Relaxed surfaces of Ba3Ta4O12 (P4/mmm)

Miller indices refer to the conventional cell with roughly a = 16.2 Å, c = 4.0 Å. A slab's termination, or an adsorbate's site, needn't be the most stable one. Unless it was free, the lattice is the bulk crystal's, which may come from another functional.

A (100) slab with Ba2O8 beyond the crystal's formula (38 Ba, 152 O and 48 Ta atoms), relaxed in r2SCAN:
238
Lattice="8.0883 0 0 0 16.1096 0 0 0 40.0328" pbc="T T F"
Ba 2.022 8.055 7.846
O 0.014 1.539 7.915
O 4.031 1.539 7.915
O 0.014 14.571 7.915
O 4.031 14.571 7.915
O 0.254 5.544 8.074
O 3.791 5.544 8.074
O 0.254 10.566 8.074
O 3.791 10.566 8.074
Ba 2.022 3.224 8.583
Ba 2.022 12.885 8.583
Ba 6.066 2.985 8.785
Ba 6.066 13.124 8.785
Ta 0.024 0 8.94
Ta 4.02 0 8.94
O 2.022 0 9.233
O 6.066 0 9.206
O 0.003 8.055 9.694
O 4.041 8.055 9.694
Ta 4.057 6.011 9.809
Ta 8.076 6.011 9.809
Ta 4.057 10.099 9.809
Ta 8.076 10.099 9.809
O 6.066 5.992 9.866
O 6.066 10.118 9.866
O 2.022 6.182 10.004
O 2.022 9.927 10.004
O 0.042 4.109 10.429
O 4.002 4.109 10.429
O 0.042 12.001 10.429
O 4.002 12.001 10.429
O 4.057 1.39 10.668
O 8.075 1.39 10.668
O 4.057 14.72 10.668
O 8.075 14.72 10.668
Ba 6.066 8.055 11.789
Ba 2.022 0 11.928
Ba 6.066 0 11.928
Ta 0.007 2.848 11.912
Ta 4.037 2.848 11.912
Ba 2.022 8.055 11.883
Ta 0.007 13.261 11.912
Ta 4.037 13.261 11.912
O 2.022 2.828 12.028
O 6.066 2.858 11.968
O 4.065 6.331 11.975
O 8.068 6.331 11.975
O 4.065 9.778 11.975
O 8.068 9.778 11.975
O 2.022 13.282 12.028
O 6.066 13.251 11.968
O 4.056 1.389 13.387
O 8.076 1.389 13.387
O 4.056 14.721 13.387
O 8.076 14.721 13.387
O 4.052 4.069 13.569
O 8.081 4.069 13.569
O 4.052 12.041 13.569
O 8.081 12.041 13.569
Ta 4.049 6.018 13.847
Ta 8.084 6.018 13.847
Ta 4.049 10.092 13.847
Ta 8.084 10.092 13.847
O 2.022 6.025 13.986
O 6.066 6.04 13.993
O 2.022 10.084 13.986
O 6.066 10.07 13.993
O 0.003 8.055 14.073
O 4.041 8.055 14.073
Ta 0 0 14.794
O 2.022 0 14.795
Ta 4.044 0 14.794
O 6.066 0 14.815
Ba 2.022 3.129 15.043
Ba 6.066 3.109 15.044
Ba 2.022 12.981 15.043
Ba 6.066 13 15.044
O 0 5.954 15.925
O 4.044 5.954 15.925
Ba 2.022 8.055 15.932
Ba 6.066 8.055 15.93
O 0 10.156 15.925
O 4.044 10.156 15.925
O 0.005 1.587 16.057
O 4.039 1.587 16.057
O 0.005 14.522 16.057
O 4.039 14.522 16.057
O 0 3.971 17.907
O 4.044 3.971 17.907
Ta 0 5.969 17.904
Ta 4.044 5.969 17.904
O 0 8.055 17.939
O 4.044 8.055 17.939
Ta 0 10.14 17.904
Ta 4.044 10.14 17.904
O 0 12.139 17.907
O 4.044 12.139 17.907
Ta 0.001 1.966 17.976
O 2.022 2.031 18.017
Ta 4.043 1.966 17.976
O 6.066 2.031 18.011
O 2.022 6.043 17.996
O 6.066 6.043 17.997
O 2.022 10.066 17.996
O 6.066 10.067 17.997
Ta 0.001 14.144 17.976
O 2.022 14.079 18.017
Ta 4.043 14.144 17.976
O 6.066 14.079 18.011
O 0 0 18.271
O 4.044 0 18.271
Ba 2.022 0 20.017
Ba 6.066 0 20.016
O 0 2.105 20.016
O 4.044 2.105 20.016
Ba 2.022 4.026 20.017
Ba 6.066 4.026 20.016
O 0 5.986 20.016
O 4.044 5.986 20.016
Ba 2.022 8.055 20.017
Ba 6.066 8.055 20.016
O 0 10.124 20.016
O 4.044 10.124 20.016
Ba 2.022 12.083 20.017
Ba 6.066 12.083 20.016
O 0 14.005 20.016
O 4.044 14.005 20.016
O 0 0 21.762
O 4.044 0 21.762
O 2.022 2.031 22.021
O 6.066 2.031 22.016
O 2.022 6.043 22.036
O 6.066 6.043 22.037
O 2.022 10.067 22.036
O 6.066 10.066 22.037
O 2.022 14.079 22.021
O 6.066 14.079 22.016
Ta -0.001 1.966 22.057
Ta 4.045 1.966 22.057
O 0 3.971 22.125
O 4.044 3.971 22.125
Ta 0 5.969 22.129
Ta 4.044 5.969 22.129
O 0 8.055 22.094
O 4.044 8.055 22.094
Ta 0 10.14 22.129
Ta 4.044 10.14 22.129
O 0 12.139 22.125
O 4.044 12.139 22.125
Ta -0.001 14.144 22.057
Ta 4.045 14.144 22.057
O 4.049 1.587 23.976
O 8.083 1.587 23.976
O 4.049 14.522 23.976
O 8.083 14.522 23.976
O 0 5.954 24.108
O 4.044 5.954 24.108
Ba 2.022 8.055 24.103
Ba 6.066 8.055 24.101
O 0 10.156 24.108
O 4.044 10.156 24.108
Ba 2.022 3.109 24.989
Ba 6.066 3.129 24.99
Ba 2.022 13 24.989
Ba 6.066 12.981 24.99
Ta 0 0 25.239
O 2.022 0 25.218
Ta 4.044 0 25.239
O 6.066 0 25.237
O 2.022 6.04 26.04
O 6.066 6.025 26.047
O 4.047 8.055 25.96
O 8.086 8.055 25.96
O 2.022 10.07 26.04
O 6.066 10.084 26.047
Ta 0.004 6.018 26.186
Ta 4.04 6.018 26.186
Ta 0.004 10.092 26.186
Ta 4.04 10.092 26.186
O 0.007 4.069 26.463
O 4.037 4.069 26.463
O 0.007 12.041 26.463
O 4.037 12.041 26.463
O 0.012 1.389 26.646
O 4.032 1.389 26.646
O 0.012 14.721 26.646
O 4.032 14.721 26.646
O 6.066 2.828 28.005
O 6.066 13.282 28.005
Ba 2.022 0 28.105
Ba 6.066 0 28.105
Ta 4.051 2.848 28.12
Ta 8.081 2.848 28.12
O 2.022 2.858 28.065
O 0.021 6.331 28.058
O 4.024 6.331 28.058
Ba 6.066 8.055 28.15
O 0.021 9.778 28.058
O 4.024 9.778 28.058
O 2.022 13.251 28.065
Ta 4.051 13.261 28.12
Ta 8.081 13.261 28.12
Ba 2.022 8.055 28.244
O 0.013 1.39 29.365
O 4.031 1.39 29.365
O 0.013 14.72 29.365
O 4.031 14.72 29.365
O 4.086 4.109 29.604
O 8.046 4.109 29.604
O 4.086 12.001 29.604
O 8.046 12.001 29.604
O 6.066 6.182 30.029
O 6.066 9.927 30.029
Ta 0.013 6.011 30.224
O 2.022 5.992 30.166
Ta 4.031 6.011 30.224
Ta 0.013 10.099 30.224
O 2.022 10.118 30.166
Ta 4.031 10.099 30.224
O 4.047 8.055 30.339
O 8.085 8.055 30.339
O 2.022 0 30.827
O 6.066 0 30.799
Ta 4.068 0 31.093
Ta 8.064 0 31.093
Ba 2.022 2.985 31.248
Ba 2.022 13.124 31.248
Ba 6.066 3.224 31.45
Ba 6.066 12.885 31.45
O 4.298 5.544 31.959
O 7.835 5.544 31.959
O 4.298 10.566 31.959
O 7.835 10.566 31.959
O 4.058 1.539 32.118
O 8.075 1.539 32.118
O 4.058 14.571 32.118
O 8.075 14.571 32.118
Ba 6.066 8.055 32.186

A (100) slab with Ba4Ta2O14 beyond the crystal's formula (40 Ba, 158 O and 50 Ta atoms), relaxed in r2SCAN:
248
Lattice="4.0441 0 0 0 32.2192 0 0 0 43.9802" pbc="T T F"
O 0 20.39 7.446
O 0 23.877 7.943
Ta 0 22.015 8.309
O 2.022 22.082 8.453
Ba 2.022 19.293 9.002
Ba 2.022 24.83 9.2
O 0 17.679 9.62
O 0 1.422 9.88
Ba 2.022 8.042 9.883
O 0 14.723 9.892
O 0 30.581 9.889
O 0 6.075 10.014
O 0 9.973 10.007
O 0 26.706 10.047
O 0 21.44 10.127
Ba 2.022 29.067 10.738
Ba 2.022 2.805 10.831
Ba 2.022 13.387 10.831
Ta 0 16.322 10.844
Ta 0 32.104 10.92
O 2.022 16.185 11.129
O 2.022 32.155 11.189
O 0 24.19 11.635
Ta 0 5.992 11.869
O 2.022 6.069 11.916
O 0 8.038 11.9
O 2.022 10.003 11.91
Ta 0 10.097 11.858
O 2.022 22.274 11.916
Ta 0 26.218 11.852
O 2.022 26.169 11.871
Ta 0 22.154 11.95
O 0 4.078 12.31
O 0 12.005 12.29
O 0 28.128 12.428
O 0 20.283 12.535
O 0 1.402 12.608
O 0 14.676 12.612
O 0 17.471 12.607
O 0 30.836 12.646
Ta 0 18.952 13.834
Ba 2.022 -0.001 13.921
Ta 0 2.845 13.898
O 2.022 2.854 13.923
Ba 2.022 8.045 13.897
Ta 0 13.246 13.874
O 2.022 13.221 13.919
Ba 2.022 16.108 13.862
O 0 22.498 13.912
Ba 2.022 24.196 13.853
O 0 25.905 13.926
Ta 0 29.378 13.93
O 0 6.285 13.966
O 0 9.805 13.961
O 2.022 29.39 13.982
O 2.022 18.874 14.06
O 0 1.388 15.33
O 0 14.692 15.328
O 0 17.467 15.365
O 0 30.848 15.36
O 0 4.05 15.549
O 0 20.203 15.494
O 0 12.037 15.553
O 0 28.158 15.554
Ta 0 6.003 15.867
Ta 0 10.097 15.861
Ta 0 22.123 15.868
O 2.022 22.162 15.932
Ta 0 26.205 15.854
O 2.022 26.187 15.947
O 2.022 6.02 15.981
O 2.022 10.071 15.978
O 0 24.17 16.033
O 0 8.048 16.05
Ta 0 16.082 16.747
Ta 0 0.016 16.776
O 2.022 0.02 16.783
O 2.022 16.073 16.759
Ba 2.022 19.145 16.918
Ba 2.022 12.973 17.043
Ba 2.022 3.159 17.08
Ba 2.022 29.085 17.069
O 0 5.936 17.904
Ba 2.022 8.051 17.934
O 0 10.159 17.905
O 0 22.064 17.876
Ba 2.022 24.165 17.917
O 0 26.276 17.879
O 0 1.608 18.021
O 0 14.504 18.024
O 0 17.661 18.025
O 0 30.641 18.022
O 0 3.97 19.886
Ta 0 5.97 19.906
O 0 8.055 19.923
Ta 0 10.141 19.901
O 0 12.14 19.889
Ta 0 18.074 19.934
O 0 20.078 19.873
Ta 0 22.077 19.88
O 0 24.164 19.904
Ta 0 26.25 19.883
O 0 28.254 19.862
Ta 0 30.257 19.947
Ta 0 1.968 19.956
O 2.022 2.033 19.988
O 2.022 6.041 19.979
O 2.022 10.068 19.98
Ta 0 14.145 19.956
O 2.022 14.078 19.988
O 2.022 18.137 19.98
O 2.022 22.155 19.958
O 2.022 26.179 19.956
O 2.022 30.191 19.981
O 0 0.004 20.239
O 0 16.106 20.245
Ba 2.022 0 21.99
O 0 2.105 21.994
Ba 2.022 4.024 22
O 0 5.985 21.999
Ba 2.022 8.058 22.003
O 0 10.124 21.996
Ba 2.022 12.092 22.005
O 0 14.006 21.996
Ba 2.022 16.11 21.99
O 0 18.213 21.984
Ba 2.022 20.127 21.975
O 0 22.095 21.984
Ba 2.022 24.161 21.978
O 0 26.234 21.981
Ba 2.022 28.195 21.98
O 0 30.114 21.986
O 0 16.113 23.735
O 0 32.215 23.741
Ta 0 1.963 24.033
O 2.022 2.028 23.999
O 2.022 6.04 24.024
O 2.022 10.064 24.023
Ta 0 14.145 24.046
O 2.022 14.082 24.001
Ta 0 18.074 24.024
O 2.022 18.141 23.992
O 2.022 22.152 24
O 2.022 26.178 24.001
O 2.022 30.186 23.992
Ta 0 30.251 24.024
O 0 3.965 24.118
Ta 0 5.97 24.097
O 0 8.055 24.076
Ta 0 10.142 24.101
O 0 12.142 24.107
O 0 20.08 24.091
Ta 0 22.078 24.079
O 0 24.164 24.057
Ta 0 26.249 24.074
O 0 28.25 24.094
O 0 1.578 25.958
O 0 14.559 25.955
O 0 17.715 25.956
Ba 2.022 24.168 26.047
O 0 30.611 25.959
O 0 5.943 26.101
Ba 2.022 8.054 26.063
O 0 10.156 26.104
O 0 22.06 26.075
O 0 26.283 26.076
Ba 2.022 3.135 26.911
Ba 2.022 19.247 26.938
Ba 2.022 29.06 26.9
Ba 2.022 13.074 27.062
Ta 0 16.137 27.233
O 2.022 16.146 27.221
Ta 0 32.203 27.204
O 2.022 32.199 27.198
O 0 8.05 27.948
O 0 24.171 27.93
O 2.022 6.032 28.033
O 2.022 10.057 28.048
O 2.022 22.148 28.003
O 2.022 26.199 27.999
Ta 0 6.014 28.126
Ta 0 10.096 28.112
Ta 0 22.122 28.12
Ta 0 26.217 28.113
O 0 4.061 28.426
O 0 20.182 28.427
O 0 28.169 28.431
O 0 12.016 28.486
O 0 1.371 28.62
O 0 14.752 28.615
O 0 30.831 28.65
O 0 17.527 28.652
O 2.022 13.345 29.92
O 2.022 2.829 29.998
O 0 22.414 30.019
O 0 25.934 30.015
Ba 2.022 0.001 30.06
Ta 0 2.841 30.05
O 0 6.314 30.054
Ba 2.022 8.023 30.127
O 0 9.721 30.068
Ta 0 13.268 30.146
Ba 2.022 16.111 30.118
Ta 0 18.973 30.106
O 2.022 18.998 30.061
Ba 2.022 24.174 30.083
Ta 0 29.374 30.082
O 2.022 29.365 30.057
O 0 1.383 31.334
O 0 11.936 31.445
O 0 14.748 31.373
O 0 17.543 31.368
O 0 30.817 31.372
O 0 4.092 31.552
O 0 20.214 31.691
O 0 28.142 31.67
Ta 0 10.065 32.03
Ta 0 6.001 32.128
O 2.022 6.05 32.109
O 2.022 9.945 32.065
Ta 0 22.122 32.122
O 2.022 22.216 32.07
O 0 24.181 32.08
O 2.022 26.15 32.064
Ta 0 26.228 32.112
O 0 8.029 32.345
O 2.022 0.064 32.791
O 2.022 16.034 32.851
Ta 0 0.115 33.06
Ta 0 15.897 33.136
Ba 2.022 18.833 33.149
Ba 2.022 29.415 33.149
Ba 2.022 3.152 33.243
O 0 5.513 33.933
O 0 10.779 33.853
O 0 22.247 33.974
O 0 26.145 33.966
O 0 1.638 34.091
O 0 17.496 34.089
Ba 2.022 24.177 34.098
O 0 30.797 34.1
O 0 14.54 34.36
Ba 2.022 7.389 34.781
Ba 2.022 12.926 34.978
O 2.022 10.137 35.527
Ta 0 10.204 35.671
O 0 8.342 36.038
O 0 11.83 36.534

A (100) slab with Ba4O8 beyond the crystal's formula (40 Ba, 152 O and 48 Ta atoms), relaxed in r2SCAN:
240
Lattice="8.0883 0 0 4.0441 16.1096 0 0 0 41.6612" pbc="T T F"
Ba 6.066 3.907 8.51
Ba 6.066 12.203 8.51
O 4.177 2.203 8.674
O 7.955 2.203 8.674
Ba 2.022 8.055 8.723
O 4.177 13.907 8.674
O 7.955 13.907 8.674
O 4.136 6.23 8.819
O 7.997 6.23 8.819
Ba 6.066 8.055 8.774
O 4.136 9.88 8.819
O 7.997 9.88 8.819
Ta 4.015 1.98 10.43
Ta 8.117 1.98 10.43
Ta 4.015 14.129 10.43
Ta 8.117 14.129 10.43
O 0 0 10.702
O 4.044 0 10.702
O 2.022 2.01 10.723
O 6.066 2.069 10.738
Ta 4.031 5.998 10.684
Ta 8.102 5.998 10.684
Ta 4.031 10.112 10.684
Ta 8.102 10.112 10.684
O 6.066 14.041 10.738
O 10.11 14.1 10.723
O 4.081 4.034 10.755
O 8.051 4.034 10.755
O 6.066 6.042 10.803
O 2.022 6.079 10.77
O 10.11 10.031 10.77
O 6.066 10.067 10.803
O 4.081 12.076 10.755
O 8.051 12.076 10.755
O 4.037 8.055 10.877
O 8.096 8.055 10.877
Ba 6.066 0.019 12.609
Ba 6.066 16.09 12.609
Ba 2.022 3.958 12.722
Ba 10.11 12.151 12.722
O 4.037 2.067 12.779
O 8.095 2.067 12.779
Ba 6.066 3.962 12.75
O 4.035 5.999 12.833
O 8.098 5.999 12.833
Ba 2.022 8.055 12.844
Ba 6.066 8.055 12.835
O 4.035 10.11 12.833
O 8.098 10.11 12.833
Ba 6.066 12.148 12.75
O 4.037 14.043 12.779
O 8.095 14.043 12.779
O 0 0 14.498
O 4.044 0 14.498
Ta 4.041 1.942 14.747
Ta 8.091 1.942 14.747
Ta 4.041 14.168 14.747
Ta 8.091 14.168 14.747
O 2.022 2.014 14.766
O 6.066 2.01 14.764
O 2.022 6.015 14.832
O 6.066 6.02 14.826
O 6.066 10.09 14.826
O 10.11 10.095 14.832
O 6.066 14.1 14.764
O 10.11 14.096 14.766
O 4.044 3.96 14.89
O 8.089 3.96 14.89
Ta 4.043 5.943 14.892
Ta 8.089 5.943 14.892
O 4.043 8.055 14.893
O 8.09 8.055 14.893
Ta 4.043 10.167 14.892
Ta 8.089 10.167 14.892
O 4.044 12.15 14.89
O 8.089 12.15 14.89
O 4.043 1.59 16.732
O 8.089 1.59 16.732
O 4.043 14.52 16.732
O 8.089 14.52 16.732
Ba 2.022 8.055 16.832
Ba 6.066 8.055 16.831
O 4.046 5.92 16.87
O 8.087 5.92 16.87
O 4.046 10.189 16.87
O 8.087 10.189 16.87
Ba 2.022 3.147 17.645
Ba 6.066 3.149 17.636
Ba 6.066 12.961 17.636
Ba 10.11 12.963 17.645
Ta 0 0 17.963
Ta 4.044 0 17.963
O 6.066 0.002 17.978
O 6.066 16.108 17.978
O 4.044 8.055 18.731
O 8.089 8.055 18.731
O 2.022 6.041 18.812
O 6.066 6.044 18.814
O 6.066 10.066 18.814
O 10.11 10.069 18.812
Ta 4.044 6.011 18.879
Ta 8.088 6.011 18.879
Ta 4.044 10.099 18.879
Ta 8.088 10.099 18.879
O 4.046 4.055 19.223
O 8.086 4.055 19.223
O 4.046 12.055 19.223
O 8.086 12.055 19.223
O 4.042 1.365 19.452
O 8.091 1.365 19.452
O 4.042 14.744 19.452
O 8.091 14.744 19.452
Ba 2.022 -0.001 20.831
Ba 6.066 0.001 20.831
O 2.022 2.836 20.831
Ta 4.045 2.842 20.831
O 6.066 2.83 20.831
Ta 8.088 2.842 20.831
O 4.043 6.272 20.831
O 8.089 6.272 20.831
Ba 2.022 8.055 20.831
Ba 6.066 8.055 20.831
O 4.043 9.837 20.831
O 8.089 9.837 20.831
Ta 4.045 13.268 20.831
O 6.066 13.279 20.831
Ta 8.088 13.268 20.831
O 10.11 13.274 20.831
O 4.042 1.365 22.209
O 8.091 1.365 22.209
O 4.042 14.744 22.209
O 8.091 14.744 22.209
O 4.046 4.055 22.439
O 8.086 4.055 22.439
O 4.046 12.055 22.439
O 8.086 12.055 22.439
O 2.022 6.041 22.85
Ta 4.044 6.011 22.782
O 6.066 6.044 22.848
Ta 8.088 6.011 22.782
Ta 4.044 10.099 22.782
O 6.066 10.066 22.848
Ta 8.088 10.099 22.782
O 10.11 10.069 22.85
O 4.044 8.055 22.93
O 8.089 8.055 22.93
Ta 0 0 23.698
Ta 4.044 0 23.698
O 6.066 0.002 23.683
O 6.066 16.108 23.683
Ba 2.022 3.147 24.016
Ba 6.066 3.149 24.026
Ba 6.066 12.961 24.026
Ba 10.11 12.963 24.016
O 4.046 5.92 24.791
O 8.087 5.92 24.791
Ba 2.022 8.055 24.829
Ba 6.066 8.055 24.831
O 4.046 10.189 24.791
O 8.087 10.189 24.791
O 4.043 1.59 24.929
O 8.089 1.59 24.929
O 4.043 14.52 24.929
O 8.089 14.52 24.929
O 4.044 3.96 26.771
O 8.089 3.96 26.771
Ta 4.043 5.943 26.769
Ta 8.089 5.943 26.769
O 2.022 6.015 26.829
O 6.066 6.02 26.835
O 4.043 8.055 26.768
O 8.09 8.055 26.768
O 6.066 10.09 26.835
O 10.11 10.095 26.829
Ta 4.043 10.167 26.769
Ta 8.089 10.167 26.769
O 4.044 12.15 26.771
O 8.089 12.15 26.771
Ta 4.041 1.942 26.914
Ta 8.091 1.942 26.914
O 2.022 2.014 26.895
O 6.066 2.01 26.897
O 6.066 14.1 26.897
O 10.11 14.096 26.895
Ta 4.041 14.168 26.914
Ta 8.091 14.168 26.914
O 0 0 27.163
O 4.044 0 27.163
O 4.035 5.999 28.828
O 8.098 5.999 28.828
Ba 2.022 8.055 28.818
Ba 6.066 8.055 28.826
O 4.035 10.11 28.828
O 8.098 10.11 28.828
O 4.037 2.067 28.882
O 8.095 2.067 28.882
Ba 2.022 3.958 28.939
Ba 6.066 3.962 28.911
Ba 6.066 12.148 28.911
Ba 10.11 12.151 28.939
O 4.037 14.043 28.882
O 8.095 14.043 28.882
Ba 6.066 0.019 29.052
Ba 6.066 16.09 29.052
O 4.037 8.055 30.784
O 8.096 8.055 30.784
O 2.022 2.01 30.938
O 6.066 2.069 30.923
O 4.081 4.034 30.906
O 8.051 4.034 30.906
O 6.066 6.042 30.858
O 2.022 6.079 30.891
O 10.11 10.031 30.891
O 6.066 10.067 30.858
O 4.081 12.076 30.906
O 8.051 12.076 30.906
O 6.066 14.041 30.923
O 10.11 14.1 30.938
O 0 0 30.959
O 4.044 0 30.959
Ta 4.031 5.998 30.977
Ta 8.102 5.998 30.977
Ta 4.031 10.112 30.977
Ta 8.102 10.112 30.977
Ta 4.015 1.98 31.232
Ta 8.117 1.98 31.232
Ta 4.015 14.129 31.232
Ta 8.117 14.129 31.232
O 4.136 6.23 32.842
O 7.997 6.23 32.842
O 4.136 9.88 32.842
O 7.997 9.88 32.842
Ba 2.022 8.055 32.938
Ba 6.066 8.055 32.887
O 4.177 2.203 32.987
O 7.955 2.203 32.987
O 4.177 13.907 32.987
O 7.955 13.907 32.987
Ba 6.066 3.907 33.151
Ba 6.066 12.203 33.151

A (100) slab with Ba2O4 beyond the crystal's formula (20 Ba, 76 O and 24 Ta atoms), relaxed in r2SCAN:
120
Lattice="4.0441 0 0 0 16.1096 0 0 0 40.0328" pbc="T T F"
O 0 1.527 7.891
Ba 2.022 8.055 7.932
O 0 14.583 7.891
O 0 6.075 8.048
O 0 10.034 8.048
Ta 0 0 8.933
Ba 2.022 2.922 8.862
Ba 2.022 13.187 8.862
O 2.022 0 9.197
Ta 0 6.002 9.91
O 2.022 6.069 9.943
O 0 8.055 9.912
O 2.022 10.041 9.943
Ta 0 10.107 9.91
O 0 4.085 10.352
O 0 12.024 10.352
O 0 1.401 10.623
O 0 14.709 10.623
Ba 2.022 0 11.94
Ta 0 2.846 11.939
O 2.022 2.845 11.949
Ba 2.022 8.055 11.936
Ta 0 13.264 11.939
O 2.022 13.265 11.949
O 0 6.303 11.986
O 0 9.807 11.986
O 0 1.378 13.346
O 0 14.731 13.346
O 0 4.052 13.566
O 0 12.057 13.566
Ta 0 6.011 13.898
Ta 0 10.098 13.898
O 2.022 6.024 13.998
O 2.022 10.085 13.998
O 0 8.055 14.077
Ta 0 0 14.792
O 2.022 0 14.793
Ba 2.022 3.166 15.119
Ba 2.022 12.944 15.119
O 0 5.934 15.92
O 0 10.175 15.92
O 0 1.592 16.036
Ba 2.022 8.055 15.959
O 0 14.517 16.036
O 0 3.964 17.897
Ta 0 5.969 17.926
O 0 8.055 17.942
Ta 0 10.14 17.926
O 0 12.145 17.897
Ta 0 1.964 17.974
O 2.022 2.029 18.005
O 2.022 6.039 17.995
O 2.022 10.07 17.995
Ta 0 14.146 17.974
O 2.022 14.08 18.005
O 0 0 18.26
Ba 2.022 0 20.016
O 0 2.103 20.016
Ba 2.022 4.019 20.016
O 0 5.983 20.016
Ba 2.022 8.055 20.016
O 0 10.127 20.016
Ba 2.022 12.091 20.016
O 0 14.007 20.016
O 0 0 21.773
O 2.022 2.029 22.028
O 2.022 6.039 22.038
O 2.022 10.07 22.038
O 2.022 14.08 22.028
Ta 0 1.964 22.059
O 0 3.964 22.136
Ta 0 5.969 22.107
O 0 8.055 22.09
Ta 0 10.14 22.107
O 0 12.145 22.136
Ta 0 14.146 22.059
O 0 1.592 23.997
O 0 14.517 23.997
O 0 5.934 24.113
Ba 2.022 8.055 24.074
O 0 10.175 24.113
Ba 2.022 3.166 24.914
Ba 2.022 12.944 24.914
Ta 0 0 25.24
O 2.022 0 25.24
O 2.022 6.024 26.035
O 0 8.055 25.956
O 2.022 10.085 26.035
Ta 0 6.011 26.135
Ta 0 10.098 26.135
O 0 4.052 26.467
O 0 12.057 26.467
O 0 1.378 26.687
O 0 14.731 26.687
O 0 6.303 28.047
O 0 9.807 28.047
Ba 2.022 0 28.093
Ta 0 2.846 28.094
O 2.022 2.845 28.084
Ba 2.022 8.055 28.097
Ta 0 13.264 28.094
O 2.022 13.265 28.084
O 0 1.401 29.41
O 0 14.709 29.41
O 0 4.085 29.681
O 0 12.024 29.681
Ta 0 6.002 30.123
O 2.022 6.069 30.09
O 0 8.055 30.121
O 2.022 10.041 30.09
Ta 0 10.107 30.123
O 2.022 0 30.836
Ta 0 0 31.1
Ba 2.022 2.922 31.171
Ba 2.022 13.187 31.171
O 0 6.075 31.985
O 0 10.034 31.985
O 0 1.527 32.142
Ba 2.022 8.055 32.101
O 0 14.583 32.142
